Relaxed point defects in HfTi5C4 (C2/m)

Each is one defect in a periodic cell, named by the atoms that it adds and removes. Nearby atoms may have rearranged, and its site needn't be the most stable one. Unless it was free, the lattice is the bulk crystal's, which may come from another functional.

One interstitial He atom (C24HeHf6Ti30, net moment 0.2 μB), relaxed in r2SCAN with the lattice free:
61
Lattice="-5.1277 -4.6998 -6.0286 5.1278 -4.7 6.0287 -8.3304 -4.7 6.0628" pbc="T T T"
He -4.064 -4.7 -1.961
Ti -1.797 -7.821 -1.903
Ti -8.423 -6.276 -1.935
Ti -1.718 -4.7 -1.901
C -6.327 -6.264 -1.565
Ti -4.299 -6.325 -0.736
C -8.918 -7.834 -0.604
C -2.21 -6.253 -0.533
C -2.21 -3.146 -0.533
Hf -6.749 -7.838 0.031
Hf -0.017 -6.268 0
Hf -0.017 -3.131 -0.001
C -11.287 -9.399 0.541
C -4.572 -7.847 0.683
C -4.569 -4.7 0.665
Ti -9.222 -9.399 0.864
Ti -2.462 -7.842 0.928
Ti -2.462 -4.7 0.933
Ti -2.462 -1.558 0.928
C -7.16 -9.399 1.625
C -0.341 -7.832 1.618
C -7.159 -6.266 1.62
C -0.355 -4.699 1.619
C -0.341 -1.567 1.618
Ti -5.064 -9.399 2.003
Ti -5.074 -6.265 2.006
Ti -7.607 -10.972 3.023
Ti -0.898 -9.399 3.003
Ti -7.607 -7.827 3.023
Ti -0.737 -6.272 3.049
Ti -0.737 -3.127 3.049
Ti -3.296 -7.822 4.094
Ti 3.331 -6.278 4.126
Ti -3.294 -4.7 4.095
C -8.01 -12.533 4.445
C -8.01 -6.266 4.445
C -7.987 -9.399 4.453
C -1.2 -7.835 4.464
C -1.215 -4.7 4.457
Ti -5.884 -12.538 5.123
Ti -5.883 -9.4 5.136
Ti -5.884 -6.261 5.123
Ti 0.842 -4.7 5.232
Ti 0.829 -7.775 5.292
C -3.791 -9.399 5.412
C -3.791 -6.265 5.424
C 2.919 -4.7 5.484
Hf 5.11 -4.7 6.023
Hf -1.623 -9.4 6.061
Hf -1.621 -6.261 6.06
C -6.156 -10.961 6.572
C -6.156 -7.838 6.572
C 0.556 -6.253 6.711
Ti -4.084 -10.964 6.877
Ti -4.084 -7.835 6.877
C -2.031 -7.833 7.648
Ti -6.551 -12.501 7.911
Ti -6.551 -6.298 7.911
Ti -6.565 -9.399 7.953
Ti 0.054 -7.834 8.035
Ti -2.5 -9.4 9.052

One interstitial O atom (C32Hf8OTi40), relaxed in r2SCAN with the lattice free:
81
Lattice="-13.4596 0 -0.0253 15.0345 -6.2552 -5.9886 -30.0691 0 11.9772" pbc="T T T"
C 1.175 -4.698 -4.453
Ti 3.262 -4.745 -4.078
Ti 7.5 -4.699 -3.01
Ti -1.719 -4.701 -1.955
Ti -8.45 -3.12 -1.963
C 0.372 -4.696 -1.619
C -6.357 -3.131 -1.62
Ti -10.992 -4.739 -0.942
Ti -4.271 -3.134 -0.898
Ti -11.003 -1.573 -0.905
C -8.911 -4.687 -0.602
C -2.183 -3.133 -0.612
C -8.919 -1.566 -0.616
Hf -6.731 -4.696 -0.03
Hf 0.006 -3.131 -0.022
Hf -6.735 -1.566 -0.027
C -11.276 -3.122 0.549
C -11.292 -0.002 0.526
C -4.551 -4.695 0.556
C -4.552 -1.568 0.562
Ti -2.468 -4.693 0.846
Ti -9.204 -3.139 0.83
Ti -2.467 -1.565 0.841
Ti -9.192 -0.002 0.829
C -13.833 -4.692 1.546
C -13.859 -1.561 1.535
C -7.116 -3.131 1.568
C -7.117 -0.002 1.562
Ti -11.734 -4.683 1.881
Ti -5.015 -3.132 1.905
Ti -11.773 -1.514 1.91
Ti -5.02 -0.002 1.905
Ti -7.522 -4.689 2.98
Ti -14.251 -3.142 2.958
Ti -7.535 -1.56 2.979
Ti -14.16 -0.002 2.973
O -12.132 -0.002 3.461
Ti -16.762 -4.684 4.023
Ti -23.484 -3.14 4.025
Ti -16.754 -1.559 4.034
Ti -23.547 -0.002 4.054
C -14.656 -4.691 4.369
C -21.392 -3.129 4.368
C -14.663 -1.563 4.37
C -21.401 -0.002 4.357
Ti -26.026 -1.521 5.047
Ti -26.037 -4.687 5.084
Ti -19.306 -3.126 5.091
Ti -19.305 -0.002 5.087
C -23.954 -4.693 5.372
C -17.218 -3.126 5.377
C -23.945 -1.572 5.387
C -17.221 -0.002 5.383
Hf -21.769 -4.693 5.962
Hf -15.028 -3.128 5.967
Hf -21.766 -1.564 5.959
Hf -15.043 -0.002 5.973
C -26.311 -3.137 6.538
C -19.586 -1.565 6.544
C -26.312 -0.002 6.524
C -19.587 -4.692 6.551
Ti -17.501 -4.695 6.83
Ti -24.239 -3.12 6.818
Ti -17.502 -1.567 6.835
Ti -24.218 -0.002 6.851
C -28.868 -1.568 7.535
C -22.151 -3.129 7.556
C -22.147 -0.002 7.555
Ti -20.05 -3.128 7.894
Ti -26.768 -1.577 7.869
Ti -20.044 -0.002 7.894
Ti -29.285 -3.118 8.946
Ti -29.284 -0.002 8.942
Ti -22.556 -1.571 8.969
Ti -31.797 -1.575 10.012
Ti -38.522 -0.002 10.009
C -29.69 -1.568 10.357
C -36.422 -0.002 10.357
Ti -34.345 -0.002 11.081
C -32.261 -0.002 11.351
Hf -30.085 -0.002 11.933

One interstitial B atom (BC32Hf8Ti40), relaxed in r2SCAN with the lattice free:
81
Lattice="-13.4842 0 -0.0482 15.0517 -6.2565 -5.9841 -30.1035 0 11.9681" pbc="T T T"
C 1.149 -4.689 -4.49
Ti 3.263 -4.745 -4.109
Ti 7.517 -4.706 -2.998
Ti -1.736 -4.7 -1.959
Ti -8.465 -3.147 -1.967
C 0.347 -4.69 -1.629
C -6.374 -3.137 -1.629
Ti -11 -4.745 -0.976
Ti -4.278 -3.131 -0.903
Ti -11.02 -1.577 -0.946
C -8.91 -4.683 -0.577
C -2.19 -3.133 -0.617
C -8.935 -1.573 -0.636
Hf -6.732 -4.696 -0.024
Hf 0.001 -3.132 -0.035
Hf -6.75 -1.568 -0.032
C -11.3 -3.126 0.517
C -11.308 -0.002 0.459
C -4.555 -4.693 0.558
C -4.567 -1.565 0.55
Ti -2.47 -4.692 0.848
Ti -9.227 -3.135 0.828
Ti -2.478 -1.568 0.832
Ti -9.222 -0.002 0.814
C -13.856 -4.693 1.52
C -13.903 -1.572 1.494
C -7.126 -3.13 1.571
C -7.136 -0.002 1.555
Ti -11.759 -4.68 1.862
Ti -5.016 -3.126 1.903
Ti -11.789 -1.516 1.875
Ti -5.026 -0.002 1.898
Ti -14.277 -3.121 2.931
Ti -14.229 -0.002 2.942
Ti -7.524 -4.688 2.99
Ti -7.535 -1.555 2.986
B -12.123 -0.002 3.448
Ti -16.791 -4.687 4.008
Ti -23.517 -3.114 4.017
Ti -16.788 -1.561 4.025
Ti -23.554 -0.002 4.049
C -14.676 -4.691 4.349
C -21.425 -3.124 4.355
C -14.705 -1.571 4.355
C -21.385 -0.002 4.355
Ti -26.072 -4.684 5.038
Ti -26.052 -1.516 5.008
Ti -19.33 -3.13 5.081
Ti -19.316 -0.002 5.087
C -23.987 -4.688 5.348
C -17.242 -3.128 5.367
C -23.961 -1.578 5.407
C -17.238 -0.002 5.381
Hf -15.05 -3.129 5.949
Hf -21.802 -4.693 5.952
Hf -21.783 -1.565 5.96
Hf -15.055 -0.002 5.959
C -19.619 -4.696 6.534
C -26.352 -3.135 6.501
C -19.607 -1.568 6.542
C -26.35 -0.002 6.524
Ti -17.53 -4.693 6.816
Ti -24.278 -3.126 6.812
Ti -17.522 -1.569 6.832
Ti -24.253 -0.002 6.842
C -28.908 -1.568 7.504
C -22.177 -3.131 7.555
C -22.174 -0.002 7.556
Ti -26.81 -1.581 7.846
Ti -20.067 -3.135 7.887
Ti -20.058 -0.002 7.896
Ti -29.328 -3.14 8.915
Ti -29.333 -0.002 8.915
Ti -22.576 -1.573 8.974
Ti -31.843 -1.574 9.992
Ti -38.564 -0.002 9.979
C -29.728 -1.57 10.333
C -36.474 -0.002 10.338
Ti -34.391 -0.002 11.063
C -32.304 -0.002 11.334
Hf -30.123 -0.002 11.915

One interstitial Be atom (BeC32Hf8Ti40), relaxed in r2SCAN with the lattice free:
81
Lattice="-13.4922 0 -0.0368 15.0658 -6.2632 -6.0065 -30.1315 0 12.0129" pbc="T T T"
C 1.144 -4.706 -4.481
Ti 3.232 -4.706 -4.174
Be 5.358 -4.706 -3.503
Ti -5.911 -4.706 -3.027
Ti -1.727 -4.706 -1.951
Ti -8.465 -3.133 -1.919
C 0.388 -4.706 -1.614
C -6.334 -3.13 -1.594
Ti -11.005 -4.706 -0.916
Ti -4.269 -3.136 -0.882
Ti -11.018 -1.572 -0.926
C -2.181 -3.144 -0.6
C -8.931 -1.567 -0.604
C -8.931 -4.706 -0.544
Hf -6.733 -4.706 -0.001
Hf 0.007 -3.138 -0.019
Hf -6.74 -1.572 -0.01
C -11.302 -3.131 0.549
C -11.332 -0.011 0.483
C -4.549 -4.706 0.584
C -4.553 -1.572 0.566
Ti -2.468 -1.576 0.849
Ti -9.22 -0.005 0.835
Ti -2.459 -4.706 0.854
Ti -9.218 -3.133 0.864
C -13.863 -4.706 1.543
C -13.865 -1.567 1.542
C -7.118 -3.138 1.593
C -7.095 -0.014 1.581
Ti -11.776 -4.706 1.895
Ti -5.011 -3.136 1.924
Ti -11.761 -1.529 1.877
Ti -5.006 -0.007 1.908
Ti -21.01 -4.706 2.971
Ti -14.284 -3.134 2.955
Ti -21.023 -1.555 2.972
Ti -14.296 -0.003 2.958
Ti -16.81 -4.706 4.037
Ti -23.533 -3.135 4.038
Ti -16.801 -1.567 4.048
Ti -23.531 -0.015 4.088
C -14.694 -4.706 4.37
C -21.435 -3.14 4.386
C -14.689 -1.571 4.378
C -21.4 -0.019 4.413
Ti -26.099 -4.706 5.065
Ti -19.346 -3.136 5.106
Ti -26.083 -1.577 5.08
Ti -19.335 -0.013 5.125
C -23.998 -4.706 5.36
C -17.261 -3.137 5.388
C -23.997 -1.582 5.403
C -17.246 -0.005 5.406
Hf -21.811 -4.706 5.983
Hf -15.087 -3.138 5.965
Hf -21.806 -1.577 5.996
Hf -15.058 -0.011 5.987
C -26.398 -3.138 6.489
C -19.628 -4.706 6.559
C -19.619 -1.576 6.573
C -26.368 -0.018 6.556
Ti -17.554 -4.706 6.842
Ti -24.286 -3.144 6.841
Ti -17.534 -1.573 6.856
Ti -24.284 -0.016 6.87
C -28.93 -1.581 7.548
C -22.16 -3.134 7.588
C -22.184 -0.011 7.599
Ti -20.072 -3.142 7.914
Ti -26.827 -1.619 7.884
Ti -20.077 -0.013 7.931
Ti -29.362 -3.146 8.964
Ti -36.088 -1.594 8.979
Ti -29.35 -0.015 8.962
Ti -38.599 -0.013 10.045
Ti -31.866 -1.582 10.055
C -29.755 -1.577 10.384
C -36.501 -0.008 10.393
Ti -34.412 -0.013 11.113
C -32.327 -0.012 11.394
Hf -30.153 -0.01 11.972

One interstitial Al atom (AlC32Hf8Ti40), relaxed in r2SCAN with the lattice free:
81
Lattice="-13.5143 0 -0.0414 15.0883 -6.275 -6.0324 -30.1765 0 12.0648" pbc="T T T"
C 1.089 -4.715 -4.531
Ti 3.106 -4.715 -4.236
Al 5.351 -4.715 -3.508
Ti -5.805 -4.715 -3.014
Ti -1.734 -4.715 -1.953
Ti -8.487 -3.073 -1.846
C 0.388 -4.715 -1.625
C -6.332 -3.134 -1.586
Ti -11.021 -4.715 -0.922
Ti -4.27 -3.139 -0.874
Ti -11.045 -1.572 -0.931
C -2.182 -3.152 -0.601
C -8.944 -1.555 -0.591
C -8.942 -4.715 -0.524
Hf -6.741 -4.715 0.007
Hf 0.01 -3.145 -0.022
Hf -6.737 -1.57 0
C -11.367 -0.006 0.467
C -4.552 -4.715 0.596
C -11.324 -3.134 0.551
C -4.554 -1.576 0.568
Ti -2.469 -1.58 0.844
Ti -9.216 -0.045 0.774
Ti -2.458 -4.715 0.856
Ti -9.235 -3.139 0.884
C -13.884 -4.715 1.542
C -13.892 -1.57 1.538
C -7.118 -3.143 1.609
C -7.086 -0.014 1.59
Ti -11.797 -4.715 1.892
Ti -5.016 -3.141 1.933
Ti -11.783 -1.516 1.875
Ti -4.995 -0.009 1.905
Ti -21.037 -4.715 2.984
Ti -14.308 -3.137 2.959
Ti -21.056 -1.551 2.986
Ti -14.347 -0.004 2.96
Ti -16.841 -4.715 4.047
Ti -23.556 -3.149 4.047
Ti -16.828 -1.563 4.063
Ti -23.575 -0.082 4.186
C -14.725 -4.715 4.375
C -21.458 -3.146 4.406
C -14.711 -1.571 4.391
C -21.42 -0.021 4.446
Ti -26.148 -4.715 5.086
Ti -19.377 -3.139 5.123
Ti -26.133 -1.582 5.101
Ti -19.359 -0.016 5.158
C -24.03 -4.715 5.367
C -17.293 -3.14 5.396
C -24.032 -1.599 5.441
C -17.27 -0.003 5.431
Hf -21.838 -4.715 6.006
Hf -15.125 -3.137 5.97
Hf -21.825 -1.584 6.032
Hf -15.079 -0.01 6.011
C -26.455 -3.149 6.5
C -19.659 -4.715 6.575
C -19.642 -1.579 6.601
C -26.412 -0.02 6.583
Ti -24.304 -3.11 6.806
Ti -17.593 -4.715 6.851
Ti -17.557 -1.574 6.877
Ti -24.324 -0.015 6.916
C -22.174 -3.141 7.623
C -28.98 -1.585 7.57
C -22.206 -0.012 7.641
Ti -20.083 -3.146 7.938
Ti -26.871 -1.639 7.907
Ti -20.105 -0.013 7.965
Ti -29.435 -3.151 8.992
Ti -36.145 -1.604 9.019
Ti -29.397 -0.018 8.991
Ti -31.917 -1.592 10.096
Ti -38.644 -0.006 10.079
C -29.8 -1.584 10.423
C -36.547 -0.008 10.438
Ti -34.465 -0.016 11.155
C -32.381 -0.015 11.428
Hf -30.213 -0.017 12.002

One interstitial Fe atom (C32FeHf8Ti40, net moment 0.2 μB), relaxed in r2SCAN with the lattice free:
81
Lattice="-13.5518 0 0.0252 15.1604 -6.2644 -6.0464 -30.3207 -0.0001 12.0928" pbc="T T T"
C 3.803 -6.247 -5.472
Ti 5.93 -6.247 -5.219
C 8.009 -6.247 -4.483
C 1.201 -4.689 -4.403
Ti 10.11 -6.247 -4.128
Ti 3.307 -4.745 -4.055
Ti 0.894 -6.247 -2.965
Ti -5.862 -4.646 -3.029
Ti 5.467 -6.247 -2.221
Fe 3.492 -6.247 -1.956
Ti -8.504 -3.141 -1.958
Ti -1.74 -4.685 -1.91
C -6.155 -6.247 -1.586
C 0.339 -4.673 -1.565
C -6.37 -3.113 -1.62
Ti -4.285 -3.105 -0.864
Ti -11.085 -1.551 -0.85
Ti -4.231 -6.247 -0.832
Ti -11.183 -4.601 -0.812
C -8.983 -4.739 -0.7
C -2.17 -6.247 -0.553
C -2.201 -3.11 -0.565
C -8.974 -1.559 -0.608
Hf -6.748 -4.683 -0.028
Hf -6.774 -1.556 -0.025
Hf -13.567 -6.247 0.064
Hf -13.577 -3.096 0.056
C -4.57 -4.68 0.602
C -4.583 -1.548 0.579
C -11.37 -6.247 0.687
C -11.359 -3.077 0.656
Ti -9.237 -6.247 0.762
Ti -9.254 -3.119 0.849
Ti -2.483 -4.672 0.898
Ti -2.494 -1.539 0.885
C -7.166 -6.247 1.56
C -13.947 -4.672 1.647
C -7.159 -3.133 1.561
C -13.959 -1.541 1.643
Ti -5.058 -6.247 1.943
Ti -5.049 -3.117 1.928
Ti -11.838 -4.659 1.977
Ti -11.854 -1.484 1.992
Ti -14.372 -6.247 3.049
Ti -7.589 -4.685 2.988
Ti -21.023 -1.583 3.017
Ti -14.377 -3.119 3.052
Ti -23.657 -6.247 4.095
Ti -16.899 -4.679 4.127
Ti -23.665 -3.088 4.088
Ti -16.9 -1.544 4.136
C -21.552 -6.247 4.426
C -21.531 -3.116 4.426
C -14.796 -4.683 4.466
C -14.821 -1.556 4.481
Ti -19.46 -6.247 5.173
Ti -26.246 -4.679 5.196
Ti -19.445 -3.124 5.183
Ti -26.343 -1.629 5.234
C -24.144 -1.49 5.346
C -24.134 -4.671 5.438
C -17.367 -6.247 5.468
C -17.362 -3.12 5.482
Hf -21.934 -4.673 6.021
Hf -21.908 -1.546 6.019
Hf -15.175 -6.247 6.051
Hf -28.737 -3.134 6.103
C -19.743 -4.682 6.626
C -19.73 -1.55 6.648
C -26.519 -3.152 6.702
Ti -17.654 -4.69 6.932
Ti -24.415 -3.11 6.896
Ti -17.643 -1.557 6.944
C -22.319 -3.097 7.607
C -29.108 -1.558 7.693
Ti -20.21 -3.112 7.974
Ti -26.998 -1.57 8.023
Ti -22.749 -1.545 9.035
Ti -29.537 -3.111 9.099
Ti -32.059 -1.551 10.173
C -29.957 -1.546 10.512
